Relaxed structures: Cmcm Sr2Ta2O7(010) on I-42d CuGaSe2(101)

3 cells of Sr2Ta2O7(010) on 2 of CuGaSe2(101), with [001] along [010]; the film is strained by +4.3% and −1.7% in the plane and −0.8% along its normal. The learned potential PET-MAD placed the film on the substrate, for up to three pairs of terminations. DFT then relaxed up to 6 Å on each side of the interface, with the rest of the substrate held and the rest of the film rigid, and the same atoms of each slab alone.

The interface (20 Cu, 20 Ga, 84 O, 40 Se, 24 Sr and 24 Ta atoms), relaxed in r2SCAN+rVV10:
212
Lattice="5.5943 0 0 0 12.3769 0 0 0 64" pbc="T T F"
Se 4.212 5.305 6.653
Se 1.415 11.493 6.653
Se 1.314 2.914 7.664
Se 4.111 9.103 7.664
Ga 2.404 0.838 7.841
Ga 5.201 7.027 7.841
Ga 2.785 4.657 8.438
Ga 5.582 10.845 8.438
Se 4.281 0.423 9.217
Se 1.484 6.612 9.217
Cu 0.112 2.336 9.657
Cu 2.91 8.524 9.657
Se 4.198 4.105 10.354
Se 1.401 10.294 10.354
Cu 5.562 5.978 10.97
Cu 2.765 12.167 10.97
Se 1.393 1.666 11.588
Se 4.191 7.855 11.588
Ga 2.797 3.527 12.229
Ga 0 9.715 12.229
Se 1.377 5.39 12.853
Se 4.174 11.579 12.853
Ga 0 1.065 13.477
Ga 2.797 7.253 13.477
Se 4.196 2.938 14.12
Se 1.399 9.126 14.12
Cu 0 4.791 14.725
Cu 2.797 10.98 14.725
Se 1.42 0.466 15.348
Se 4.217 6.654 15.348
Cu 2.797 2.329 15.972
Cu 0 8.518 15.972
Se 1.399 4.183 16.577
Se 4.196 10.371 16.577
Ga 2.797 6.055 17.22
Ga 0 12.244 17.22
Se 4.174 1.73 17.843
Se 1.377 7.919 17.843
Ga 0 3.593 18.467
Ga 2.797 9.782 18.467
Se 4.196 5.466 19.11
Se 1.399 11.655 19.11
Cu 2.797 1.131 19.715
Cu 0 7.32 19.715
Se 1.42 2.994 20.339
Se 4.217 9.183 20.339
Cu 2.797 4.858 20.962
Cu 0 11.046 20.962
Se 4.196 0.523 21.567
Se 1.399 6.711 21.567
Ga 0 2.396 22.21
Ga 2.797 8.584 22.21
Se 4.174 4.259 22.834
Se 1.377 10.447 22.834
Ga 0 6.122 23.457
Ga 2.797 12.31 23.457
Se 1.399 1.806 24.101
Se 4.196 7.995 24.101
Cu 2.797 3.66 24.705
Cu 0 9.848 24.705
Se 1.42 5.523 25.329
Se 4.217 11.711 25.329
Cu 2.782 7.38 25.93
Cu 0.026 1.179 25.977
Se 4.202 3.041 26.539
Se 1.444 9.281 26.486
Ga 0.007 4.889 27.197
Ga 2.809 11.128 27.245
Se 4.232 6.813 27.727
Se 1.398 0.625 27.871
Ga 0.06 8.695 28.345
Ga 2.892 2.484 28.503
Se 1.453 4.411 29.102
Cu 2.488 6.603 29.221
Se 4.173 10.45 29.163
Cu 5.252 0.182 29.381
Se 1.035 8.029 30.361
Se 4.058 1.878 30.451
Cu 3.275 8.772 30.597
Cu 5.54 3.657 30.729
O 3.469 8.279 32.511
O 0.279 4.145 32.621
Sr 1.704 1.837 32.741
Sr 1.971 6.043 32.731
O 0.342 12.176 32.665
O 3.062 3.897 32.897
O 3.093 12.221 32.907
Sr 1.767 10.169 33.131
O 0.649 7.997 33.229
Ta 4.553 3.908 33.944
Ta 4.607 12.158 33.921
Ta 4.595 8.034 33.992
O 4.733 1.967 34.157
O 4.324 6.094 34.187
O 4.666 10.204 34.231
O 0.395 4.14 35.545
O 3.042 8.296 35.467
O 0.361 12.3 35.582
O 3.309 3.954 35.673
O 3.266 12.297 35.657
O 0.131 8.097 35.795
Sr 4.583 1.85 36.807
Ta 1.788 3.933 36.824
Sr 4.569 5.966 36.832
Ta 1.74 8.062 36.833
Sr 4.545 10.137 36.828
Ta 1.779 12.188 36.831
O 1.737 2.006 37
O 1.829 6.131 36.99
O 1.743 10.254 37.001
O 0.377 4.097 38.311
O 3.169 4.088 38.304
O 0.377 8.223 38.311
O 3.169 8.214 38.304
O 0.377 12.348 38.311
O 3.169 12.34 38.304
O 4.567 2.002 39.594
O 4.567 6.128 39.594
O 4.567 10.254 39.594
Sr 1.771 1.928 39.797
Ta 4.568 3.95 39.777
Sr 1.771 6.054 39.797
Ta 4.568 8.076 39.777
Sr 1.771 10.18 39.797
Ta 4.568 12.202 39.777
O 0.422 4.015 40.999
O 3.12 4.057 40.995
O 0.422 8.141 40.999
O 3.12 8.183 40.995
O 0.422 12.267 40.999
O 3.12 12.308 40.995
O 1.77 1.968 42.403
O 1.77 6.094 42.403
O 1.77 10.22 42.403
Ta 1.771 4.12 42.644
Ta 1.771 8.246 42.644
Ta 1.771 12.372 42.644
O 3.129 4.026 43.901
O 0.414 4.054 43.904
O 0.414 8.18 43.904
O 3.129 8.152 43.901
O 0.414 12.306 43.904
O 3.129 12.278 43.901
Sr 4.569 1.987 44.013
Sr 4.569 6.113 44.013
Sr 4.569 10.239 44.013
Sr 1.773 4.021 46.083
Sr 1.773 8.146 46.083
Sr 1.773 12.272 46.083
O 0.334 1.954 46.194
O 3.215 1.985 46.196
O 0.334 6.079 46.194
O 3.215 6.11 46.196
O 0.334 10.205 46.194
O 3.215 10.236 46.196
Ta 4.572 1.876 47.454
Ta 4.572 6.002 47.454
Ta 4.572 10.127 47.454
O 4.568 4.05 47.696
O 4.568 8.175 47.696
O 4.568 12.301 47.696
O 0.323 2.018 49.097
O 3.216 1.984 49.097
O 0.323 6.144 49.097
O 3.216 6.109 49.097
O 3.216 10.235 49.097
O 0.323 10.27 49.097
Ta 1.769 1.888 50.318
Sr 4.565 3.964 50.3
Ta 1.769 6.014 50.318
Sr 4.565 8.09 50.3
Ta 1.769 10.14 50.318
Sr 4.565 12.215 50.3
O 1.768 4.079 50.501
O 1.768 8.204 50.501
O 1.768 12.33 50.501
O 0.377 2.034 51.793
O 3.169 2.026 51.786
O 0.377 6.16 51.793
O 3.169 6.151 51.786
O 0.377 10.286 51.793
O 3.169 10.277 51.786
O 4.567 4.065 53.077
O 4.567 8.191 53.077
O 4.567 12.316 53.077
Ta 4.566 1.866 53.254
Sr 1.766 3.933 53.308
Ta 4.566 5.992 53.254
Sr 1.766 8.059 53.308
Ta 4.566 10.117 53.254
Sr 1.766 12.185 53.308
O 0.388 1.986 54.509
O 3.104 1.984 54.459
O 0.388 6.112 54.509
O 3.104 6.109 54.459
O 0.388 10.237 54.509
O 3.104 10.235 54.459
O 1.779 4.022 55.904
O 1.779 8.147 55.904
O 1.779 12.273 55.904
Ta 1.804 1.889 56.199
Ta 1.804 6.014 56.199
Ta 1.804 10.14 56.199
Sr 4.633 3.984 56.89
Sr 4.633 8.11 56.89
Sr 4.633 12.235 56.89
O 0.388 1.938 57.345
O 3.265 1.937 57.283
O 0.388 6.064 57.345
O 3.265 6.062 57.283
O 0.388 10.19 57.345
O 3.265 10.188 57.283

The strained slab of Cmcm Sr2Ta2O7(010) alone (84 O, 24 Sr and 24 Ta atoms), relaxed in r2SCAN+rVV10:
132
Lattice="5.5943 0 0 0 12.3769 0 0 0 38.4" pbc="T T F"
O 3.177 4.038 6.889
O 3.179 8.176 6.886
O 3.173 12.297 6.896
O 0.444 4.049 6.995
O 0.445 8.162 6.998
O 0.44 12.293 6.988
Sr 1.82 1.965 7.314
Sr 1.835 6.09 7.304
Sr 1.821 10.216 7.302
Ta 4.568 3.995 8.067
Ta 4.567 8.121 8.067
Ta 4.569 12.246 8.067
O 4.537 1.995 8.359
O 4.514 6.121 8.358
O 4.535 10.246 8.358
O 3.125 4.08 9.731
O 3.12 8.217 9.728
O 3.127 12.338 9.733
O 0.238 4.078 9.816
O 0.232 8.194 9.82
O 0.239 12.326 9.814
Sr 4.518 1.908 10.959
Ta 1.722 3.971 10.998
Sr 4.517 6.034 10.96
Ta 1.721 8.097 10.998
Sr 4.517 10.159 10.96
Ta 1.722 12.222 10.999
O 1.723 2.029 11.156
O 1.729 6.155 11.155
O 1.723 10.28 11.156
O 0.327 0 12.474
O 0.327 4.126 12.474
O 3.12 4.117 12.467
O 3.12 8.243 12.467
O 0.327 8.251 12.474
O 3.12 12.368 12.467
O 4.518 2.031 13.758
O 4.518 6.157 13.758
O 4.518 10.282 13.758
Ta 4.519 3.979 13.94
Ta 4.519 8.105 13.94
Ta 4.519 12.23 13.94
Sr 1.721 1.957 13.96
Sr 1.721 6.083 13.96
Sr 1.721 10.208 13.96
O 0.373 4.044 15.162
O 3.07 4.086 15.159
O 0.373 8.169 15.162
O 3.07 8.211 15.159
O 0.373 12.295 15.162
O 3.07 12.337 15.159
O 1.72 1.997 16.567
O 1.72 6.123 16.567
O 1.72 10.248 16.567
Ta 1.721 0.023 16.807
Ta 1.721 4.149 16.807
Ta 1.721 8.275 16.807
O 0.364 4.083 18.067
O 3.08 4.055 18.064
O 0.364 8.209 18.067
O 3.08 8.181 18.064
O 0.364 12.334 18.067
O 3.08 12.306 18.064
Sr 4.519 2.016 18.176
Sr 4.519 6.142 18.176
Sr 4.519 10.267 18.176
Sr 1.724 4.05 20.246
Sr 1.724 8.175 20.246
Sr 1.724 12.301 20.246
O 0.284 1.982 20.357
O 3.165 2.013 20.359
O 0.284 6.108 20.357
O 3.165 6.139 20.359
O 0.284 10.234 20.357
O 3.165 10.264 20.359
Ta 4.522 1.905 21.618
Ta 4.522 6.03 21.618
Ta 4.522 10.156 21.618
O 4.519 4.078 21.859
O 4.519 8.204 21.859
O 4.519 12.33 21.859
O 0.273 2.047 23.261
O 3.166 2.012 23.26
O 3.166 6.138 23.26
O 0.273 6.173 23.261
O 0.273 10.298 23.261
O 3.166 10.263 23.26
Ta 1.72 1.917 24.481
Sr 4.515 3.993 24.463
Ta 1.72 6.043 24.481
Sr 4.515 8.118 24.463
Ta 1.72 10.168 24.481
Sr 4.515 12.244 24.463
O 1.718 4.107 24.664
O 1.718 8.233 24.664
O 1.718 12.358 24.664
O 3.12 2.054 25.95
O 3.12 6.18 25.95
O 3.12 10.306 25.95
O 0.327 2.063 25.957
O 0.327 6.188 25.957
O 0.327 10.314 25.957
O 4.518 4.094 27.24
O 4.518 8.22 27.24
O 4.518 12.345 27.24
Ta 4.516 1.895 27.418
Ta 4.516 6.02 27.418
Ta 4.516 10.146 27.418
Sr 1.716 3.962 27.471
Sr 1.716 8.088 27.471
Sr 1.716 12.213 27.471
O 3.054 2.012 28.622
O 3.054 6.138 28.622
O 3.054 10.263 28.622
O 0.338 2.014 28.673
O 0.338 6.14 28.673
O 0.338 10.266 28.673
O 1.73 4.05 30.067
O 1.73 8.176 30.067
O 1.73 12.302 30.067
Ta 1.754 1.917 30.362
Ta 1.754 6.043 30.362
Ta 1.754 10.169 30.362
Sr 4.583 4.012 31.053
Sr 4.583 8.138 31.053
Sr 4.583 12.264 31.053
O 3.215 1.965 31.446
O 3.215 6.091 31.446
O 3.215 10.217 31.446
O 0.338 1.967 31.509
O 0.338 6.093 31.509
O 0.338 10.218 31.509

The interface (20 Cu, 20 Ga, 84 O, 40 Se, 24 Sr and 24 Ta atoms), relaxed in r2SCAN+rVV10:
212
Lattice="5.5943 0 0 0 12.3769 0 0 0 64.8" pbc="T T F"
Se 3.815 1.667 6.831
Se 1.018 7.855 6.831
Cu 5.514 0.382 7.521
Cu 2.717 6.571 7.521
Cu 5.272 2.949 8.117
Cu 2.475 9.137 8.117
Se 4.3 5.226 8.414
Se 1.503 11.415 8.414
Ga 2.882 1.01 8.923
Ga 0.085 7.199 8.923
Se 1.42 2.841 9.668
Se 4.217 9.029 9.668
Ga 2.802 4.752 10.264
Ga 0.004 10.941 10.264
Se 4.192 0.419 10.903
Se 1.395 6.607 10.903
Cu 5.589 2.265 11.506
Cu 2.792 8.454 11.506
Se 4.217 4.126 12.13
Se 1.42 10.314 12.13
Cu 0 5.989 12.753
Cu 2.797 12.177 12.753
Se 1.399 1.654 13.358
Se 4.196 7.842 13.358
Ga 2.797 3.527 14.001
Ga 0 9.715 14.001
Se 1.377 5.39 14.625
Se 4.174 11.579 14.625
Ga 0 1.065 15.248
Ga 2.797 7.253 15.248
Se 4.196 2.938 15.892
Se 1.399 9.126 15.892
Cu 0 4.791 16.496
Cu 2.797 10.98 16.496
Se 1.42 0.466 17.12
Se 4.217 6.654 17.12
Cu 2.797 2.329 17.744
Cu 0 8.518 17.744
Se 1.399 4.183 18.348
Se 4.196 10.371 18.348
Ga 2.797 6.055 18.991
Ga 0 12.244 18.991
Se 4.174 1.73 19.615
Se 1.377 7.919 19.615
Ga 0 3.593 20.239
Ga 2.797 9.782 20.239
Se 4.196 5.466 20.882
Se 1.399 11.655 20.882
Cu 2.797 1.131 21.486
Cu 0 7.32 21.486
Se 1.42 2.994 22.11
Se 4.217 9.183 22.11
Cu 2.797 4.858 22.734
Cu 0 11.046 22.734
Se 4.196 0.523 23.338
Se 1.399 6.711 23.338
Ga 0 2.396 23.981
Ga 2.797 8.584 23.981
Se 4.174 4.259 24.605
Se 1.377 10.447 24.605
Ga 0 6.122 25.229
Ga 2.797 12.31 25.229
Se 1.405 1.801 25.882
Se 4.189 7.976 25.878
Cu 2.806 3.665 26.507
Cu 5.583 9.837 26.486
Se 1.406 5.527 27.109
Se 4.22 11.726 27.077
Cu 0.097 1.123 27.794
Cu 2.921 7.286 27.823
Se 1.51 9.214 28.22
Se 4.279 3.014 28.287
Ga 5.59 4.981 29.025
Ga 2.81 11.175 28.972
Ga 5.217 8.807 29.565
Ga 2.432 2.582 29.709
Se 1.312 0.512 29.774
Se 4.135 6.734 29.809
Se 1.504 4.41 30.777
Se 4.164 10.482 30.768
O 1.78 1.749 33.294
O 4.58 5.831 33.336
O 1.845 9.825 33.269
Sr 0.539 11.99 33.303
O 4.611 1.586 33.379
O 1.7 5.835 33.461
O 4.702 9.976 33.575
Sr 0.328 3.756 33.748
Sr 0.389 7.888 34
Ta 3.165 1.714 34.487
Ta 3.191 5.858 34.51
Ta 3.15 9.995 34.54
O 3.232 3.713 34.767
O 3.22 7.844 34.839
O 2.97 11.976 34.775
O 1.686 9.787 36.134
O 4.487 1.611 36.218
O 1.791 1.711 36.195
O 4.531 5.738 36.188
O 1.817 5.765 36.237
O 4.389 9.943 36.31
Ta 0.35 1.747 37.426
Sr 3.153 3.797 37.385
Ta 0.354 5.863 37.444
Sr 3.133 7.93 37.418
Ta 0.325 10.005 37.437
Sr 3.137 12.086 37.403
O 0.331 3.687 37.604
O 0.318 7.807 37.584
O 0.387 11.94 37.592
O 1.735 1.592 38.913
O 4.537 1.601 38.906
O 1.735 5.718 38.913
O 4.537 5.726 38.906
O 1.735 9.844 38.913
O 4.537 9.852 38.906
O 3.139 3.687 40.197
O 3.139 7.813 40.197
O 3.139 11.938 40.197
Ta 3.138 1.739 40.379
Sr 0.342 3.761 40.399
Ta 3.138 5.864 40.379
Sr 0.342 7.887 40.399
Ta 3.138 9.99 40.379
Sr 0.342 12.012 40.399
O 4.587 1.632 41.598
O 1.69 1.674 41.601
O 1.69 5.8 41.601
O 4.587 5.758 41.598
O 1.69 9.925 41.601
O 4.587 9.883 41.598
O 0.343 3.721 43.006
O 0.343 7.847 43.006
O 0.343 11.972 43.006
Ta 0.342 1.569 43.246
Ta 0.342 5.695 43.246
Ta 0.342 9.82 43.246
O 1.698 1.635 44.507
O 4.577 1.663 44.503
O 1.698 5.761 44.507
O 4.577 5.789 44.503
O 1.698 9.886 44.507
O 4.577 9.914 44.503
Sr 3.138 3.702 44.615
Sr 3.138 7.827 44.615
Sr 3.138 11.953 44.615
Sr 0.339 1.669 46.685
Sr 0.339 5.794 46.685
Sr 0.339 9.92 46.685
O 1.778 3.736 46.796
O 4.492 3.705 46.798
O 4.492 7.83 46.798
O 1.778 7.861 46.796
O 1.778 11.987 46.796
O 4.492 11.956 46.798
Ta 3.135 3.813 48.057
Ta 3.135 7.939 48.057
Ta 3.135 12.065 48.057
O 3.138 1.64 48.298
O 3.138 5.765 48.298
O 3.138 9.891 48.298
O 1.79 3.671 49.7
O 4.49 3.706 49.699
O 1.79 7.797 49.7
O 4.49 7.832 49.699
O 1.79 11.922 49.7
O 4.49 11.957 49.699
Sr 3.142 1.725 50.902
Ta 0.343 3.801 50.92
Sr 3.142 5.851 50.902
Ta 0.343 7.926 50.92
Sr 3.142 9.977 50.902
Ta 0.343 12.052 50.92
O 0.344 1.611 51.103
O 0.344 5.736 51.103
O 0.344 9.862 51.103
O 1.735 3.655 52.396
O 4.537 3.664 52.389
O 1.735 7.781 52.396
O 4.537 7.789 52.389
O 1.735 11.906 52.396
O 4.537 11.915 52.389
O 3.139 1.624 53.679
O 3.139 5.75 53.679
O 3.139 9.875 53.679
Sr 0.346 1.756 53.91
Ta 3.141 3.823 53.857
Sr 0.346 5.882 53.91
Ta 3.141 7.949 53.857
Sr 0.346 10.007 53.91
Ta 3.141 12.075 53.857
O 1.724 3.704 55.112
O 4.603 3.706 55.061
O 1.724 7.829 55.112
O 4.603 7.832 55.061
O 1.724 11.955 55.112
O 4.603 11.957 55.061
O 0.333 1.668 56.506
O 0.333 5.793 56.506
O 0.333 9.919 56.506
Ta 0.309 3.801 56.801
Ta 0.309 7.926 56.801
Ta 0.309 12.052 56.801
Sr 3.074 1.706 57.492
Sr 3.074 5.831 57.492
Sr 3.074 9.957 57.492
O 1.724 3.751 57.948
O 4.442 3.753 57.885
O 1.724 7.877 57.948
O 4.442 7.878 57.885
O 1.724 12.002 57.948
O 4.442 12.004 57.885
